Relaxed structures from a DFT study of an O vacancy near the interface of HfO2/SiO2 on Si(001)

They can include metastable forms and reference structures, such as a clean host or a free molecule. Learned potentials proposed many of the starting structures, and made any amorphous part.

A periodic cell (H8Hf66O259Si244), relaxed in HSE06:
577
Lattice="10.8885 10.8885 0 -10.8885 10.8885 0 1.0762 -0.3654 37.9438" pbc="T T T"
O -2.562 8.107 0.215
O -8.028 13.61 0.155
O 2.86 13.609 0.161
O -2.562 18.997 0.214
Si -1.42 9.26 0.269
Si -6.853 14.734 0.289
Si 4.037 14.733 0.294
Si -1.42 20.15 0.266
Si 1.6 1.724 0.419
Si 2.009 7.046 0.373
Si -6.778 9.386 0.429
Si 4.108 9.383 0.429
Si 1.6 12.613 0.426
Si 2.011 17.938 0.373
Si -3.681 6.968 0.5
Si -3.68 17.858 0.499
Si -1.708 3.568 0.62
Si -3.378 12.68 0.58
Si 7.511 12.679 0.579
Si -1.707 14.457 0.622
Si 0.248 8.141 1.548
Si 0.249 19.03 1.546
Si -8.056 10.938 1.621
Si 2.832 10.936 1.624
Si 3.028 5.455 1.717
Si -5.25 8.188 1.748
Si 5.638 8.188 1.748
Si -2.404 10.899 1.716
Si 8.485 10.898 1.715
Si -5.214 13.664 1.662
Si 5.676 13.662 1.663
Si 3.029 16.344 1.718
Si -2.576 5.38 1.803
Si -2.575 16.269 1.803
Si 0.105 2.756 1.854
Si 0.105 13.646 1.859
Si -1.099 6.788 2.995
Si -9.357 9.529 2.996
Si 1.53 9.528 2.998
Si -3.852 9.566 3.046
Si 7.036 9.566 3.046
Si -6.615 12.262 2.978
Si 4.274 12.261 2.979
Si -1.098 17.677 2.994
Si 1.562 4.153 3.065
Si -6.545 6.796 3.124
Si 4.343 6.795 3.124
Si 1.562 15.043 3.067
Si -1.102 1.287 3.189
Si -3.962 4.102 3.158
Si -1.103 12.175 3.192
Si -3.962 14.992 3.157
Si -2.538 2.702 4.432
Si 0.215 5.482 4.436
Si -7.975 8.185 4.381
Si -2.482 8.158 4.367
Si 2.913 8.184 4.382
Si -5.258 10.91 4.38
Si 5.632 10.909 4.381
Si -7.959 13.622 4.374
Si -2.539 13.591 4.433
Si 2.93 13.622 4.374
Si 0.214 16.372 4.437
Si -2.481 19.047 4.366
Si -5.245 5.461 4.532
Si -10.63 10.83 4.49
Si 0.257 10.829 4.492
Si -5.245 16.35 4.533
Si -1.155 4.085 5.766
Si 4.251 4.075 5.797
Si -3.831 6.83 5.797
Si 1.568 6.839 5.774
Si -6.603 9.538 5.754
Si -1.152 9.49 5.79
Si 4.286 9.537 5.755
Si -3.907 12.247 5.774
Si 6.983 12.246 5.773
Si -9.282 12.254 5.78
Si 1.606 12.254 5.781
Si -1.156 14.974 5.766
Si 4.252 14.964 5.797
Si -3.83 17.718 5.797
Si 1.569 17.729 5.773
Si -1.151 20.38 5.788
Si 0.213 2.721 7.123
Si 2.909 5.466 7.127
Si -5.228 8.185 7.129
Si 5.661 8.185 7.129
Si -2.526 10.879 7.105
Si 8.364 10.88 7.104
Si -5.253 13.611 7.132
Si 0.213 13.61 7.123
Si 5.637 13.611 7.131
Si 2.91 16.356 7.127
Si -2.496 5.442 7.155
Si 0.206 8.151 7.157
Si -7.937 10.9 7.152
Si 2.952 10.9 7.152
Si -2.497 16.331 7.156
Si 0.207 19.041 7.157
Si -1.173 1.355 8.464
Si -3.89 4.076 8.487
Si 1.56 4.108 8.479
Si -6.595 6.804 8.48
Si -1.146 6.8 8.527
Si 4.294 6.804 8.48
Si -9.318 9.524 8.489
Si -3.863 9.541 8.491
Si 1.57 9.523 8.487
Si 7.027 9.541 8.49
Si -1.174 12.244 8.464
Si -6.576 12.26 8.515
Si 4.314 12.261 8.514
Si -3.892 14.965 8.487
Si 1.559 14.998 8.478
Si -1.145 17.69 8.526
Si 2.95 2.777 9.827
Si -5.243 5.44 9.849
Si -7.938 8.175 9.847
Si 2.95 8.175 9.847
Si 0.166 10.861 9.816
Si 11.055 10.863 9.818
Si -2.544 13.589 9.841
Si 8.346 13.589 9.842
Si 2.951 13.667 9.824
Si 0.209 5.434 9.874
Si 5.645 5.44 9.85
Si -2.525 8.17 9.866
Si 8.366 8.172 9.866
Si -5.196 10.904 9.86
Si 5.694 10.904 9.857
Si 0.209 16.324 9.873
Si 1.558 1.373 11.062
Si 1.56 12.261 11.056
Si -1.205 4.077 11.18
Si -3.904 6.81 11.206
Si 1.583 6.814 11.205
Si 6.986 6.811 11.204
Si -6.535 9.526 11.188
Si 4.355 9.526 11.185
Si -1.206 14.967 11.179
Si 1.584 17.703 11.205
Si 4.312 4.099 11.259
Si -1.185 9.531 11.251
Si 9.704 9.533 11.252
Si -3.864 12.24 11.274
Si 7.025 12.239 11.274
Si 4.313 14.988 11.257
Si 0.167 2.646 12.42
Si -7.923 10.968 12.389
Si 2.967 10.968 12.383
Si 0.169 13.534 12.411
Si -2.552 5.456 12.554
Si 2.961 5.51 12.593
Si -5.211 8.171 12.623
Si 0.215 8.165 12.563
Si 5.68 8.172 12.62
Si -5.215 13.613 12.643
Si 5.672 13.61 12.642
Si -2.552 16.348 12.555
Si 2.962 16.399 12.592
Si 0.218 19.056 12.564
Si -2.561 10.842 12.682
Si 8.328 10.843 12.685
Si 1.52 4.04 13.69
Si -9.222 9.597 13.729
Si 1.667 9.598 13.72
Si 1.523 14.924 13.683
Si -1.165 6.808 13.915
Si -6.613 12.2 13.915
Si -1.104 12.204 13.906
Si 4.273 12.197 13.913
Si 9.78 12.204 13.917
Si -1.162 17.701 13.912
Si -6.64 6.911 14.041
Si 4.253 6.911 14.035
Si -3.878 15.008 14.004
Si 7.012 15.003 14
Si -3.888 9.473 14.136
Si 7 9.472 14.136
Si 2.614 2.518 15.047
Si 2.611 13.403 15.045
Si 0.041 16.063 15.044
Si 0.561 0.179 15.146
Si 0.032 5.169 15.055
Si 0.56 11.065 15.138
Si -2.176 2.958 15.175
Si -7.609 8.773 15.204
Si 3.277 8.767 15.192
Si -5.793 10.399 15.214
Si 5.092 10.395 15.213
Si -2.166 13.852 15.162
Si -5.034 5.749 15.297
Si 5.856 5.758 15.304
Si -2.656 7.837 15.449
Si 8.238 7.84 15.451
O 1.56 1.392 15.58
O 1.559 12.276 15.584
O -1.052 14.967 15.643
O -1.06 4.072 15.656
O -3.835 6.757 15.749
O 7.061 6.759 15.756
H 0.813 5.795 16.142
H 0.827 16.684 16.132
O 3.028 3.338 16.386
O 3.027 14.232 16.378
O 0.312 10.233 16.531
O -2.726 13.087 16.491
O 8.14 13.082 16.5
H -5.513 10.824 16.615
H 5.37 10.82 16.614
O 0.324 21.14 16.551
O 5.132 5.381 16.712
O 2.49 8.639 16.657
O 5.144 16.241 16.705
O 2.502 19.55 16.675
O -1.989 8.091 16.937
O -1.976 18.991 16.935
Si 1.282 9.344 17.5
Si 1.296 20.257 17.522
Si 2.559 3.396 17.932
Si 2.569 14.282 17.927
O -4.441 14.395 17.908
O -0.891 5.907 17.983
Si -3.031 13.603 17.991
Si 7.841 13.564 18.014
O 6.447 14.383 17.96
O -0.854 16.822 17.982
O 1.041 3.997 18.057
Si 5.303 4.625 18.119
O 1.054 14.886 18.066
Si 5.308 15.513 18.126
Si -1.109 7.501 18.176
O 0.336 8.228 18.183
Si -1.095 18.41 18.179
O 0.344 19.143 18.202
O 2.616 1.912 18.539
O -1.688 3.451 18.49
O 2.645 12.79 18.516
O -1.683 14.39 18.466
O 3.805 4.207 18.612
Si -0.419 4.488 18.631
O 3.808 15.096 18.614
Si -0.401 15.4 18.632
O -8.92 10.266 18.688
O 1.959 10.253 18.655
O 7.461 12.31 18.941
O -3.378 12.375 18.953
O 5.937 5.543 19.293
O -4.956 5.572 19.282
Si 2.049 11.648 19.468
Si -8.861 11.665 19.502
O -1.865 7.762 19.616
O -1.858 18.664 19.615
O 0.506 1.242 19.861
O 0.549 12.148 19.853
O 6.604 10.024 20.043
O -4.219 10.085 19.968
O -0.195 4.732 20.2
Si -3.342 11.435 20.249
O -0.192 15.627 20.205
Si 7.484 11.392 20.261
O -1.756 11.115 20.473
O 9.077 11.119 20.495
Si -4.508 5.204 20.796
O 2.93 11.49 20.808
Si -4.529 16.068 20.814
O -7.993 11.546 20.852
Si -0.487 11.91 21.044
Si -0.534 1.024 21.052
O -3.076 4.534 21.074
O -3.078 15.441 21.106
Si -1.678 7.987 21.214
Si -1.705 18.886 21.214
Hf -4.876 8.813 21.299
Hf 5.927 8.765 21.392
O 5.27 15.079 21.436
O -4.503 6.678 21.493
O 6.316 6.655 21.513
O -5.618 15.037 21.453
O -0.468 8.878 21.611
O -3.81 12.12 21.624
O 7.002 12.096 21.624
O -0.563 19.848 21.65
O 3.401 5.918 21.69
O 3.245 16.694 21.656
Hf -1.19 4.472 21.817
Hf -1.181 15.355 21.825
O -0.879 2.418 21.883
O -6.729 8.266 21.87
O -0.842 13.297 21.878
O 1.851 7.941 22.013
O 7.82 8.54 22.027
O -3.012 8.579 22.029
O -1.577 17.469 22.049
O -1.59 6.57 22.055
O 2.848 14.078 22.139
O 1.564 18.646 22.136
O 2.827 3.268 22.182
Si 3.891 4.472 22.206
Si 3.876 15.303 22.181
O 0.151 0.3 22.33
Si 3.345 7.45 22.281
O 0.197 11.163 22.31
Si 3.021 18.122 22.362
O 5.337 10.241 22.591
O -5.451 10.28 22.572
Hf 3.144 11.972 22.703
Hf -7.766 11.982 22.76
O 0.373 4.841 23.137
Hf 0.802 9.236 23.072
O 0.388 15.709 23.142
Hf 0.702 20.159 23.13
Hf -3.31 6.66 23.327
O -8.285 10.014 23.265
O 2.675 10.051 23.33
Hf -3.301 17.543 23.319
Hf -4.308 11.771 23.514
Hf 6.568 11.76 23.527
O 4.861 12.82 23.585
O -6.006 12.855 23.563
O 1.574 1.872 23.691
O 1.61 12.731 23.704
O -4.423 5.036 23.823
O 3.833 15.525 23.835
O -4.419 15.935 23.837
Hf -0.456 1.58 23.941
O 3.837 4.672 23.866
Hf -0.431 12.445 23.935
O -2.029 15.773 23.943
O -2.04 4.889 23.951
O -5.007 7.64 24.034
O 5.914 7.672 24.013
O -2.47 12.895 23.996
O 8.387 12.892 23.988
O 3.35 18.14 24.034
O 3.417 7.33 24.075
Hf -6.444 9.238 24.12
Hf 1.848 3.885 24.157
Hf 1.847 14.741 24.172
Hf 4.458 9.283 24.268
O 0.618 7.842 24.583
Hf -0.464 6.066 24.715
O -0.22 10.652 24.736
O 10.653 10.656 24.735
Hf -0.459 16.946 24.724
O 0.58 18.746 24.656
O -2.15 7.469 24.774
O -2.151 18.346 24.777
O -4.669 10.191 24.891
O 6.298 10.184 24.884
Hf 5.046 5.982 24.986
Hf -3.388 14.522 25.014
Hf 7.491 14.525 25.018
Hf 5.038 16.838 24.983
O -7.176 11.252 25.071
O 0.112 3.095 25.247
O 3.787 11.203 25.193
O 0.127 13.962 25.25
O 1.374 5.52 25.45
O 1.38 16.399 25.446
O -4.315 12.602 25.513
O 6.566 12.598 25.529
Hf -6.353 13.116 25.701
Hf 4.531 13.1 25.741
O 2.709 3.038 25.871
O 2.712 13.925 25.89
O -5.3 14.933 25.936
O 5.58 14.928 25.931
Hf 2.173 7.344 25.997
O -7.177 8.805 26.02
Hf 2.16 18.234 26.009
O 3.743 8.79 26.148
O -4.187 6.3 26.32
O 6.694 6.32 26.331
O 3.752 6.043 26.504
O -2.266 9.795 26.511
O 8.637 9.793 26.525
O 3.756 16.944 26.504
O -1.092 6.036 26.598
O -1.091 16.912 26.603
Hf -4.046 10.673 26.746
Hf -2.58 7.609 26.777
Hf 8.316 7.602 26.781
Hf -0.345 10.463 26.778
Hf 10.551 10.469 26.79
Hf 6.872 10.68 26.764
O 1.471 0.808 26.862
O -2.904 3.781 26.912
O 1.288 9.145 26.872
Hf -7.856 10.502 26.913
O 1.475 11.691 26.883
O -2.899 14.674 26.906
O 1.288 20.039 26.872
O -0.952 1.492 27.045
Hf 3.031 10.497 26.999
Hf 0.941 2.747 27.144
O -0.948 12.376 27.052
Hf 0.938 13.625 27.162
O -6.195 11.827 27.345
O 4.695 11.866 27.413
O -4.371 8.858 27.56
O 6.527 8.869 27.57
Hf -4.375 4.953 27.895
Hf -4.382 15.835 27.887
O -0.917 7.958 28.028
O -0.908 18.838 28.031
O 1.939 6.927 28.062
O 1.945 17.814 28.063
O -0.495 3.948 28.196
O -3.626 12.059 28.173
O 7.278 12.057 28.191
O -0.499 14.829 28.203
O 2.247 3.809 28.311
O 2.247 14.695 28.322
Hf -2.004 2.534 28.39
Hf -2.015 13.415 28.381
Hf 3.375 5.5 28.49
O -2.86 6.202 28.54
O -5.979 14.6 28.471
O 4.913 14.612 28.477
Hf 3.384 16.381 28.495
O -2.859 17.085 28.538
Hf -0.927 5.887 28.742
O -5.67 6.434 28.839
O 5.215 6.43 28.842
Hf -0.928 16.771 28.752
O -8.108 9.74 28.875
O 2.757 9.741 28.938
O -0.26 10.354 28.863
O 10.629 10.352 28.867
Hf 0.825 8.533 28.984
Hf 0.838 19.421 28.977
Hf -5.294 12.798 29.196
Hf 5.601 12.807 29.205
O 0.919 1.897 29.361
Hf -5.115 8.368 29.39
Hf 5.776 8.361 29.393
O 0.923 12.782 29.372
O -3.591 14.382 29.407
O 7.301 14.381 29.413
O -5.482 10.514 29.646
O 5.414 10.509 29.656
O -7.158 12.422 29.896
O 3.741 12.428 29.926
O 0.178 6.951 30.113
O 0.187 17.844 30.114
Hf 2.357 2.997 30.196
Hf 2.358 13.884 30.208
O -1.626 12.78 30.266
O 9.27 12.782 30.273
O 2.89 5.128 30.373
O -3.511 8.237 30.383
O 7.381 8.228 30.382
O 2.9 16.018 30.377
Hf -7.276 10.394 30.525
Hf 3.639 10.401 30.562
Hf 0.003 11.391 30.585
Hf 10.896 11.397 30.583
O -1.344 4.661 30.762
O -1.342 15.554 30.767
O -6.465 8.513 30.9
O 4.44 8.512 30.918
O 0.862 9.372 30.895
O 0.907 20.268 30.882
O -5.032 13.402 31.243
O 5.859 13.408 31.256
Hf -2.961 14.148 31.398
Hf 7.929 14.15 31.407
O 1.946 0.865 31.604
O 1.939 11.744 31.615
O 1.068 3.701 31.665
O 1.07 14.599 31.67
Si -3.175 8.428 31.948
Si 7.721 8.424 31.947
Si -0.301 4.507 31.974
Si -0.3 15.403 31.98
O 3.516 3.41 32.057
O -3.809 4.942 32.101
Hf 0.267 7.876 32.149
O 3.512 14.298 32.07
O -3.81 15.827 32.096
Hf 0.281 18.773 32.142
O -1.72 7.858 32.206
O -1.707 18.753 32.196
O 2.406 7.231 32.261
O -3.417 9.973 32.328
O 7.474 9.968 32.325
O -1.008 11.015 32.283
O 9.886 11.002 32.277
O 2.408 18.124 32.259
Hf 2.519 5.205 32.458
Si -6.058 13.504 32.511
Si 4.828 13.502 32.518
Hf 2.523 16.099 32.462
O 0.359 5.824 32.617
O -3.072 12.619 32.638
O 7.824 12.612 32.637
O 0.36 16.722 32.62
O -7.675 9.859 32.701
O 3.213 9.854 32.715
O -4.378 7.611 32.767
O 6.524 7.605 32.771
Si -2.475 11.16 32.931
Si 8.42 11.153 32.929
O -6.64 12.025 32.875
O 4.244 12.019 32.871
O 4.743 5.972 32.956
Hf -6.823 7.976 32.963
Hf 4.063 7.966 32.971
Si -8.147 11.38 32.993
Si 2.733 11.375 33.004
O 4.738 16.861 32.952
O -1.102 3.603 33.091
Si -4.504 5.961 33.106
Si 6.391 5.957 33.106
O -1.098 14.496 33.096
O 0.294 8.722 33.942
O -5.461 14.205 33.855
O 5.427 14.2 33.861
O 0.299 19.613 33.938
O 1.921 0.796 34.312
O 1.919 11.679 34.325
O 2.447 5.225 34.419
O 2.448 16.117 34.421
O -3.701 5.859 34.521
O -3.693 16.738 34.52
O -2.622 10.974 34.553
O 8.273 10.969 34.552
Si -0.896 3.445 34.749
O 3.422 7.636 34.827
Si -0.893 14.335 34.753
O 3.427 18.53 34.819
O 0.626 2.891 35.101
O 0.629 13.779 35.106
O 3.488 2.532 35.343
O -1.26 4.914 35.302
O -1.626 7.465 35.262
O -2.085 13.402 35.273
O 3.49 13.415 35.348
O 8.802 13.4 35.27
O -1.252 15.803 35.31
O -1.621 18.353 35.258
Si 2.45 6.471 35.442
Si -0.133 8.141 35.373
Si -5.777 13.684 35.382
Si 5.113 13.677 35.388
Si 2.455 17.366 35.441
Si -0.13 19.032 35.37
Si 1.958 1.955 35.455
Si -2.405 6.066 35.489
O -4.682 12.469 35.522
O 6.208 12.461 35.523
Si 1.958 12.842 35.464
Si -2.4 16.953 35.489
Si -3.071 12.143 35.569
Si 7.82 12.138 35.567
O 0.944 6.993 35.732
O 0.95 17.889 35.733
O -0.083 9.216 36.62
O -5.455 14.682 36.631
O 5.437 14.676 36.636
O -0.085 20.107 36.617
O 1.874 1.253 36.912
O 2.87 5.903 36.907
O 1.872 12.142 36.92
O 2.877 16.797 36.904
O -3.028 6 36.986
O -3.027 16.892 36.984
O -2.739 11.686 37.071
O 8.152 11.682 37.07
H -0.156 3.628 37.233
H -5.054 9.593 37.163
H 5.83 9.591 37.162
H -0.153 14.515 37.236
O -6.787 7.892 37.902
O 4.099 7.889 37.901
